Relaxed structures from a DFT study of interstitial H in a stack of amorphous SiO2 between Mo(110) electrodes with 1.8 more O per nm²

They can include metastable forms and reference structures, such as a clean host or a free molecule. Learned potentials proposed many of the starting structures, and made any amorphous part.

A periodic cell (Mo80O88Si42), relaxed in r2SCAN:
210
Lattice="10.3305 0 0 -0.961 10.8722 0 0.6395 -0.0669 28.3016" pbc="T T T"
Mo 5.105 6.462 0.041
Mo -0.474 10.732 0.046
Mo 8.144 0.494 0.129
Mo 2.94 1.752 0.103
Mo 7.98 3.139 0.051
Mo 5.302 3.814 0.062
Mo 2.751 4.324 0.061
Mo 7.735 5.92 0.106
Mo 2.447 7.221 0.055
Mo -0.087 7.811 0.121
Mo 7.352 8.592 0.082
Mo 2.09 9.892 0.17
Mo 4.382 0.031 2.175
Mo 9.36 1.424 2.225
Mo 6.722 2.136 2.242
Mo 4.134 2.762 2.238
Mo 1.443 3.461 2.227
Mo 9.132 4.139 2.237
Mo 6.504 4.822 2.237
Mo 3.868 5.507 2.201
Mo 8.894 6.836 2.225
Mo 6.222 7.556 2.195
Mo 3.619 8.205 2.242
Mo 0.976 8.905 2.25
Mo 8.672 9.556 2.204
Mo 6.004 10.296 2.203
Mo 1.66 0.764 2.279
Mo 1.206 6.16 2.262
Mo 8.183 0.418 4.451
Mo 5.546 1.096 4.463
Mo 2.894 1.754 4.458
Mo 0.228 2.466 4.503
Mo 7.955 3.125 4.457
Mo 5.298 3.815 4.48
Mo 2.661 4.468 4.455
Mo 0.011 5.169 4.485
Mo 7.694 5.852 4.467
Mo 5.049 6.519 4.465
Mo 2.422 7.197 4.458
Mo -0.231 7.882 4.474
Mo 7.446 8.572 4.454
Mo 4.829 9.232 4.459
Mo 2.176 9.924 4.47
Mo -0.484 10.621 4.477
Mo 4.356 0.052 6.63
Mo 1.676 0.773 6.73
Mo 6.729 2.086 6.732
Mo 4.089 2.785 6.715
Mo 1.436 3.47 6.694
Mo 6.514 4.809 6.697
Mo 3.819 5.539 6.695
Mo 1.207 6.173 6.726
Mo 8.894 6.899 6.702
Mo 6.301 7.547 6.711
Mo 3.614 8.212 6.694
Mo 0.997 8.914 6.658
Mo 8.669 9.614 6.719
Mo 5.995 10.274 6.685
Mo 9.358 1.444 6.763
Mo 9.1 4.183 6.751
Mo 2.988 1.668 8.79
Mo 5.193 3.921 8.837
Mo -0.039 5.133 8.815
Mo 5.053 6.497 8.762
Mo 4.821 9.394 8.8
Mo 2.217 9.971 8.804
Mo 8.273 0.394 8.928
Mo 5.648 1.15 8.934
Mo 2.456 7.305 8.949
Mo -0.233 7.898 8.877
Mo 7.344 8.671 8.887
Mo -0.4 10.427 8.923
Mo 0.166 2.534 8.952
Mo 7.888 3.247 8.977
Mo 2.544 4.385 8.963
Mo 7.633 5.817 9.235
O 1.853 2.726 10.02
O 9.453 6.37 10.33
O 9.874 0.647 10.43
O 6.25 2.808 10.382
O 3.999 6.929 10.544
O 7.143 7.74 10.665
Si 4.112 5.317 10.914
Si 1.247 8.748 10.882
Si 6.693 4.208 11.314
O 2.593 4.925 11.399
O 5.305 4.885 11.92
Si 9.857 6.545 11.942
O 1.927 9.855 11.86
O 0.673 7.679 12.003
Si 9.644 0.35 12.059
Si 7.473 8.216 12.197
O 8.136 9.703 12.195
O 0.135 5.13 12.404
O 8.615 1.476 12.53
O 7.511 3.773 12.643
Si 1.647 4.556 12.683
O 8.547 7.089 12.719
O 1.543 2.972 12.843
O 0.654 0.514 12.921
O 6.144 8.228 13.099
O 4.132 10.034 13.189
Si 2.527 10.244 13.324
O 3.066 0.897 13.643
Si 8.043 2.575 13.595
Si 1.617 1.595 13.686
O 2.283 5.33 13.912
Si 5.137 9.074 14.051
O 6.893 1.785 14.383
O 1.971 9.316 14.537
O 9.174 3.142 14.619
O 4.619 3.406 14.558
O 4.199 8.061 14.899
O 6.029 10.065 14.964
O 1.072 1.916 15.181
Si 6.738 0.687 15.548
Si 2.107 5.426 15.524
Si 2.739 8.325 15.584
Si 10.367 3.058 15.742
O 1.83 7.006 15.801
O 0.82 4.476 15.9
Si 4.676 3.985 15.984
O 5.336 0.712 16.324
O 3.467 5.088 16.28
O 6.147 4.679 16.478
O 7.849 1.01 16.64
O 2.968 9.028 17.033
O 9.774 2.63 17.203
O 4.37 2.982 17.265
O 5.304 7.034 17.364
Si 4.644 1.464 17.591
Si 6.337 5.753 17.649
O 3.266 0.634 17.808
Si 8.902 1.373 17.767
O 9.831 0.079 17.892
O 7.901 6.141 17.987
O 0.614 9.442 17.97
Si 2.139 9.932 18.084
Si 4.451 6.647 18.724
O 2.854 6.308 18.78
Si 9.609 9.852 18.765
O 8.74 8.497 18.907
O 5.523 1.385 18.97
O 5.474 5.387 19.041
O 0.131 6.466 19.005
Si 8.879 6.888 19.062
O 8.135 1.584 19.196
O 2.612 9.727 19.615
O 4.704 7.872 19.722
Si 1.568 6.334 19.779
Si 6.771 1.034 19.914
O 5.813 10.294 20.135
O -0.349 10.55 20.182
O 8.336 6.547 20.555
O 1.525 4.973 20.668
O 1.816 7.544 20.831
Si 5.232 8.937 20.782
Si 2.427 9.029 21.056
O 6.684 1.663 21.432
O 6.481 8.286 21.574
O 3.912 9.14 21.735
Si 7.408 6.974 21.781
Si -0.081 10.474 21.769
O 1.35 9.763 22.013
Si 1.31 4.382 22.139
O 10.305 3.454 22.193
O 6.474 5.737 22.192
O 8.941 9.703 22.343
O 1.005 1.024 22.527
O 2.521 3.367 22.593
O 8.863 1.29 22.905
Si 7.271 1.536 22.929
Si 10.257 2.089 23.079
O 8.284 7.327 23.106
O 1.252 5.582 23.246
O 4.883 4.149 23.277
Si 5.757 5.455 23.589
Si 8.421 8.853 23.597
O 6.502 0.407 23.812
O 7.193 2.905 23.78
Si 3.537 3.495 23.834
O 4.831 6.658 24.104
O 7.084 9.305 24.412
O 10.551 2.538 24.625
O 9.677 8.941 24.628
O 3.942 2.201 24.732
O 4.366 9.083 24.734
O 6.817 5.191 24.812
Si 1.744 5.625 24.803
Si 5.685 10.043 24.849
O 2.909 4.508 24.929
O 2.437 7.104 25.07
Si 7.192 3.669 25.177
Si 4.021 7.558 25.158
O 0.441 5.053 25.67
Si 10.301 3.432 25.992
O 8.582 3.561 26.023
O 6.014 3.06 26.148
Si 9.741 8.964 26.197
Si 4.457 2.338 26.298
O 5.722 10.464 26.436
O 4.576 7.423 26.731
O 0.881 9.272 26.833
O 9.239 7.561 26.91
O 8.802 10.089 26.956
O 2.437 5.581 27.232
Mo 5.466 9.138 28.133
Mo 6.158 0.885 28.213
Mo 0.857 2.418 28.284
Mo 0.746 5.097 28.278

A periodic cell (HMo80O88Si42), relaxed in HSE06:
211
Lattice="10.3305 0 0 -0.961 10.8722 0 0.6395 -0.0669 28.3016" pbc="T T T"
Mo 0.206 2.475 0.025
Mo 0.116 5.16 0.006
Mo 2.951 1.777 0.131
Mo 7.986 3.129 0.084
Mo 5.308 3.816 0.104
Mo 2.74 4.321 0.101
Mo 7.739 5.919 0.139
Mo 5.091 6.467 0.088
Mo 2.427 7.196 0.085
Mo 7.338 8.591 0.114
Mo -0.466 10.706 0.077
Mo 8.138 0.469 0.165
Mo -0.08 7.815 0.163
Mo 2.076 9.882 0.229
Mo 4.383 0.014 2.176
Mo 9.354 1.407 2.224
Mo 4.13 2.749 2.244
Mo 1.438 3.451 2.232
Mo 9.123 4.124 2.248
Mo 6.499 4.806 2.242
Mo 3.864 5.499 2.211
Mo 8.883 6.817 2.232
Mo 6.214 7.539 2.202
Mo 3.609 8.189 2.249
Mo 8.664 9.543 2.22
Mo 6.005 10.284 2.223
Mo 1.649 0.753 2.282
Mo 6.716 2.124 2.251
Mo 1.201 6.141 2.27
Mo 0.969 8.893 2.257
Mo 8.175 0.403 4.438
Mo 2.887 1.739 4.443
Mo 7.954 3.107 4.441
Mo 2.652 4.451 4.441
Mo 7.437 8.557 4.447
Mo 4.827 9.212 4.449
Mo 5.542 1.081 4.455
Mo 0.215 2.454 4.495
Mo 5.291 3.803 4.47
Mo 0.006 5.155 4.473
Mo 7.684 5.84 4.462
Mo 5.04 6.502 4.456
Mo 2.416 7.183 4.452
Mo -0.239 7.863 4.467
Mo 2.168 9.911 4.466
Mo -0.494 10.609 4.467
Mo 4.341 0.031 6.591
Mo 0.984 8.901 6.631
Mo 1.665 0.759 6.7
Mo 9.35 1.424 6.74
Mo 6.714 2.063 6.702
Mo 4.077 2.761 6.683
Mo 1.425 3.457 6.665
Mo 9.084 4.173 6.725
Mo 6.506 4.785 6.664
Mo 3.81 5.524 6.67
Mo 1.195 6.155 6.696
Mo 8.888 6.888 6.672
Mo 6.293 7.52 6.696
Mo 3.602 8.191 6.67
Mo 8.659 9.596 6.689
Mo 5.977 10.248 6.657
Mo 2.972 1.652 8.734
Mo 5.029 6.455 8.711
Mo 4.808 9.375 8.732
Mo 2.2 9.947 8.735
Mo 5.186 3.894 8.791
Mo -0.057 5.125 8.766
Mo -0.249 7.885 8.818
Mo 7.331 8.655 8.848
Mo 8.273 0.346 8.87
Mo 5.639 1.141 8.862
Mo 0.158 2.535 8.884
Mo 7.879 3.236 8.923
Mo 2.525 4.362 8.886
Mo 2.462 7.285 8.9
Mo -0.423 10.406 8.882
Mo 7.625 5.777 9.205
O 1.841 2.725 9.943
O 6.251 2.779 10.319
O 9.439 6.353 10.28
O 9.835 0.621 10.396
O 3.986 6.863 10.497
O 7.132 7.742 10.622
Si 4.09 5.248 10.835
Si 1.236 8.791 10.811
Si 6.664 4.196 11.232
O 2.576 4.895 11.378
O 5.234 4.778 11.917
Si 9.841 6.573 11.877
O 0.645 7.709 11.923
O 1.885 9.86 11.866
Si 9.604 0.331 12.008
Si 7.445 8.209 12.146
O 8.08 9.702 12.193
O 0.124 5.176 12.404
O 8.587 1.458 12.515
O 7.41 3.729 12.622
Si 1.612 4.554 12.629
O 8.531 7.098 12.674
O 1.496 2.97 12.814
O 0.604 0.502 12.893
O 6.1 8.205 13.045
O 4.096 10.053 13.193
Si 2.486 10.254 13.304
O 3.017 0.913 13.643
Si 1.549 1.586 13.642
Si 8.02 2.562 13.553
H 4.996 4.087 13.802
O 2.303 5.25 13.893
Si 5.111 9.06 13.995
O 6.907 1.779 14.423
O 1.953 9.342 14.544
O 9.14 3.175 14.569
O 4.764 3.541 14.563
O 4.178 8.057 14.869
O 6.029 10.021 14.912
O 1.024 1.936 15.143
Si 6.821 0.624 15.541
Si 2.058 5.43 15.478
Si 2.725 8.337 15.558
Si 10.32 3.077 15.694
O 1.822 7.005 15.75
O 0.786 4.491 15.877
Si 4.705 4.092 16.061
O 3.431 5.076 16.241
O 5.462 0.682 16.393
O 6.143 4.763 16.506
O 8.003 0.856 16.575
O 2.957 9.006 17.022
O 4.382 2.924 17.113
O 9.719 2.677 17.157
O 5.29 7.069 17.412
Si 4.694 1.442 17.594
Si 6.354 5.831 17.7
O 3.32 0.62 17.787
Si 8.931 1.382 17.751
O 9.952 0.186 17.988
O 7.914 6.198 18.005
O 0.637 9.458 18.002
Si 2.164 9.922 18.09
O 2.862 6.309 18.824
Si 4.448 6.668 18.78
Si 9.654 9.886 18.819
O 8.758 8.543 18.906
O 5.504 1.502 19.001
O 8.092 1.617 19.13
O 5.481 5.402 19.052
O 0.141 6.5 19.059
Si 8.896 6.939 19.095
O 2.644 9.736 19.618
Si 1.577 6.356 19.839
O 4.726 7.872 19.778
Si 6.764 1.08 19.917
O 5.77 10.335 20.066
O -0.308 10.526 20.252
O 8.314 6.597 20.562
O 1.541 5.007 20.729
Si 5.249 8.991 20.788
O 1.845 7.584 20.855
Si 2.456 9.068 21.079
O 6.723 1.664 21.444
O 6.528 8.386 21.558
O 3.941 9.195 21.743
Si 7.396 7.037 21.795
Si -0.043 10.492 21.84
O 1.401 9.801 22.051
O 10.345 3.472 22.237
Si 1.347 4.401 22.206
O 6.414 5.837 22.185
O 8.993 9.722 22.427
O 1.034 1.05 22.568
O 2.564 3.387 22.628
O 8.889 1.318 22.904
Si 7.295 1.531 22.958
Si 10.279 2.11 23.124
O 8.283 7.352 23.109
O 4.915 4.175 23.297
O 1.29 5.591 23.31
Si 5.78 5.483 23.612
Si 8.438 8.856 23.656
O 6.536 0.377 23.807
O 7.189 2.875 23.83
Si 3.581 3.506 23.874
O 4.862 6.652 24.198
O 7.1 9.305 24.453
O 10.552 2.537 24.668
O 9.679 8.892 24.693
O 3.992 2.214 24.763
O 6.904 5.206 24.761
O 4.384 9.077 24.756
Si 1.774 5.616 24.879
Si 5.696 10.042 24.887
O 2.946 4.507 24.967
O 2.461 7.102 25.121
Si 7.207 3.689 25.203
Si 4.036 7.567 25.222
O 0.457 5.037 25.707
Si 10.306 3.422 26.049
O 8.587 3.559 26.054
O 5.997 3.172 26.17
Si 4.488 2.359 26.343
Si 9.732 8.929 26.261
O 5.721 10.462 26.463
O 4.572 7.461 26.799
O 0.873 9.241 26.873
O 9.22 7.535 26.975
O 8.809 10.067 27.012
O 2.431 5.562 27.256
Mo 5.506 9.13 28.165
Mo 6.143 0.862 28.269

A periodic cell (Mo80O88Si42), relaxed in HSE06:
210
Lattice="10.3305 0 0 -0.961 10.8722 0 0.6395 -0.0669 28.3016" pbc="T T T"
Mo 0.208 2.486 0.031
Mo 0.123 5.159 -0.001
Mo 2.961 1.778 0.145
Mo 7.993 3.138 0.084
Mo 5.313 3.825 0.11
Mo 2.743 4.321 0.109
Mo 7.75 5.927 0.141
Mo 5.097 6.468 0.09
Mo 2.433 7.205 0.096
Mo 7.337 8.601 0.121
Mo -0.462 10.702 0.078
Mo 8.146 0.474 0.168
Mo -0.07 7.828 0.17
Mo 2.079 9.894 0.235
Mo 4.393 0.02 2.179
Mo 9.363 1.415 2.228
Mo 4.141 2.759 2.25
Mo 1.445 3.46 2.239
Mo 6.509 4.814 2.249
Mo 3.874 5.508 2.219
Mo 8.891 6.823 2.234
Mo 6.222 7.547 2.21
Mo 8.672 9.554 2.224
Mo 6.011 10.294 2.228
Mo 1.656 0.762 2.291
Mo 6.725 2.134 2.257
Mo 9.132 4.132 2.252
Mo 1.21 6.148 2.277
Mo 3.617 8.198 2.254
Mo 0.974 8.9 2.264
Mo 8.185 0.416 4.445
Mo 2.897 1.747 4.448
Mo 7.965 3.116 4.446
Mo 2.663 4.461 4.449
Mo 5.551 1.095 4.463
Mo 0.223 2.466 4.503
Mo 5.3 3.815 4.476
Mo 0.015 5.166 4.478
Mo 7.696 5.849 4.468
Mo 5.048 6.516 4.462
Mo 2.425 7.195 4.458
Mo -0.228 7.876 4.474
Mo 7.445 8.567 4.451
Mo 4.835 9.224 4.458
Mo 2.179 9.923 4.473
Mo -0.488 10.621 4.472
Mo 4.347 0.042 6.604
Mo 0.997 8.916 6.635
Mo 1.676 0.773 6.706
Mo 9.354 1.439 6.748
Mo 6.725 2.073 6.709
Mo 4.086 2.784 6.694
Mo 1.434 3.467 6.673
Mo 9.093 4.184 6.74
Mo 6.517 4.797 6.666
Mo 3.819 5.54 6.674
Mo 1.207 6.166 6.705
Mo 8.897 6.903 6.679
Mo 6.305 7.538 6.7
Mo 3.611 8.21 6.678
Mo 8.672 9.611 6.694
Mo 5.988 10.265 6.668
Mo 2.983 1.672 8.741
Mo 5.04 6.474 8.713
Mo 4.822 9.398 8.74
Mo 5.196 3.915 8.785
Mo -0.041 5.142 8.772
Mo -0.237 7.904 8.828
Mo 2.215 9.976 8.756
Mo 8.284 0.363 8.882
Mo 5.646 1.161 8.873
Mo 0.169 2.553 8.899
Mo 2.55 4.378 8.918
Mo 2.464 7.304 8.896
Mo 7.348 8.672 8.868
Mo -0.421 10.427 8.867
Mo 7.883 3.279 8.953
Mo 7.645 5.805 9.179
O 1.85 2.74 9.949
O 6.237 2.786 10.309
O 9.443 6.378 10.268
O 9.852 0.64 10.374
O 3.993 6.904 10.48
O 7.128 7.755 10.622
Si 1.258 8.736 10.827
Si 4.106 5.297 10.859
Si 6.682 4.175 11.262
O 2.594 4.912 11.357
O 1.924 9.852 11.798
O 5.305 4.867 11.855
Si 9.848 6.549 11.883
O 0.653 7.69 11.941
Si 9.631 0.346 12.008
Si 7.462 8.219 12.16
O 8.134 9.699 12.153
O 0.139 5.14 12.338
O 8.597 1.455 12.496
O 7.487 3.732 12.59
Si 1.642 4.556 12.639
O 8.535 7.084 12.659
O 1.536 2.973 12.797
O 0.644 0.522 12.855
O 6.139 8.241 13.07
O 4.112 10.018 13.146
Si 2.508 10.232 13.271
O 3.044 0.882 13.595
Si 1.602 1.594 13.635
Si 8.024 2.551 13.563
O 2.266 5.323 13.874
Si 5.113 9.068 14.021
O 6.894 1.759 14.368
O 1.947 9.298 14.473
O 9.154 3.138 14.574
O 4.631 3.398 14.57
O 4.173 8.056 14.863
O 5.977 10.054 14.955
O 1.046 1.911 15.125
Si 6.742 0.678 15.548
Si 2.092 5.417 15.486
Si 2.709 8.322 15.537
Si 10.348 3.053 15.695
O 1.811 6.998 15.755
O 0.802 4.468 15.85
Si 4.663 3.989 15.98
O 3.438 5.083 16.26
O 5.383 0.746 16.386
O 6.129 4.693 16.487
O 7.912 0.951 16.587
O 2.92 9.046 16.976
O 9.764 2.63 17.161
O 4.354 3.004 17.28
O 5.289 7.032 17.389
Si 4.644 1.497 17.622
Si 8.901 1.379 17.747
Si 6.329 5.756 17.659
O 3.278 0.644 17.813
O 9.838 0.106 17.947
O 7.894 6.148 17.995
O 0.605 9.471 17.986
Si 2.134 9.942 18.064
O 2.854 6.306 18.821
Si 4.45 6.641 18.752
Si 9.607 9.86 18.795
O 8.749 8.497 18.91
O 5.489 1.435 19.024
O 5.478 5.387 19.055
O 0.125 6.459 19.05
Si 8.873 6.888 19.073
O 8.096 1.618 19.151
O 2.624 9.705 19.586
O 4.72 7.864 19.745
Si 1.567 6.34 19.817
Si 6.763 1.059 19.917
O 5.802 10.315 20.1
O -0.371 10.531 20.227
O 8.304 6.559 20.557
O 1.536 4.996 20.728
Si 5.236 8.965 20.77
O 1.814 7.565 20.85
Si 2.437 9.048 21.044
O 6.727 1.649 21.454
O 6.494 8.341 21.571
O 3.919 9.174 21.72
Si 7.386 7.007 21.779
Si -0.065 10.489 21.804
O 1.378 9.798 22.008
Si 1.334 4.398 22.197
O 6.424 5.798 22.203
O 10.331 3.472 22.252
O 8.981 9.726 22.432
O 1.021 1.044 22.551
O 2.548 3.384 22.641
O 8.884 1.313 22.951
Si 7.29 1.526 22.96
Si 10.28 2.103 23.125
O 8.273 7.338 23.098
O 4.902 4.171 23.327
O 1.274 5.586 23.313
Si 5.779 5.475 23.625
Si 8.425 8.841 23.639
O 6.529 0.385 23.833
O 7.175 2.875 23.834
Si 3.563 3.504 23.882
O 4.866 6.649 24.214
O 7.093 9.293 24.459
O 10.571 2.538 24.674
O 9.658 8.862 24.695
O 3.975 2.211 24.778
O 6.89 5.2 24.793
O 4.377 9.079 24.775
Si 1.765 5.617 24.869
Si 5.696 10.037 24.887
O 2.926 4.5 24.983
O 2.458 7.097 25.133
Si 7.205 3.679 25.206
Si 4.033 7.565 25.226
O 0.459 5.045 25.733
Si 10.306 3.423 26.042
O 8.588 3.549 26.06
O 6.004 3.149 26.191
Si 4.484 2.352 26.343
Si 9.723 8.92 26.257
O 5.723 10.455 26.475
O 4.57 7.468 26.814
O 0.863 9.235 26.871
O 9.216 7.533 27
O 8.81 10.064 27.02
O 2.446 5.57 27.275
Mo 5.511 9.138 28.162
Mo 6.16 0.868 28.262
